Relaxed crystal structures

Zr2S (Pnnm), relaxed in PBEsol:
{"group": "Pnnm", "cell": {"a": 12.21, "b": 15.12, "c": 3.511}, "sites": [["Zr", "4g", 0.0334, 0.1096, 0], ["Zr", "4g", 0.0862, 0.582, 0], ["Zr", "4g", 0.3002, 0.7051, 0], ["Zr", "4g", 0.3428, 0.4751, 0], ["Zr", "4g", 0.3736, 0.9196, 0], ["Zr", "4g", 0.4246, 0.2507, 0], ["S", "4g", 0.0766, 0.2918, 0], ["S", "4g", 0.1805, 0.8478, 0], ["S", "4g", 0.254, 0.0807, 0]]}

Zr2S3 (C2/m), relaxed in PBEsol:
{"group": "C2/m", "cell": {"a": 6.186, "b": 10.718, "c": 6.273, "beta": 109.21}, "sites": [["Zr", "2a", 0, 0, 0], ["Zr", "2d", 0, 0.5, 0.5], ["Zr", "4g", 0, 0.3276, 0], ["S", "4i", 0.2436, 0, 0.7467], ["S", "8j", 0.2497, 0.3298, 0.736]]}

Zr2S3 (P21/m), no spin, relaxed in r2SCAN:
{"group": "P2_1/m", "cell": {"a": 6.316, "b": 10.897, "c": 6.344, "beta": 109.32}, "sites": [["Zr", "2e", 0.2404, 0.25, 0.0034], ["Zr", "2e", 0.7399, 0.25, 0.4818], ["Zr", "4f", 0.2593, 0.5743, 0.9918], ["S", "2e", 0.5015, 0.25, 0.7601], ["S", "2e", 0.9991, 0.25, 0.252], ["S", "4f", 0.0088, 0.5831, 0.2565], ["S", "4f", 0.4936, 0.0811, 0.2618]]}
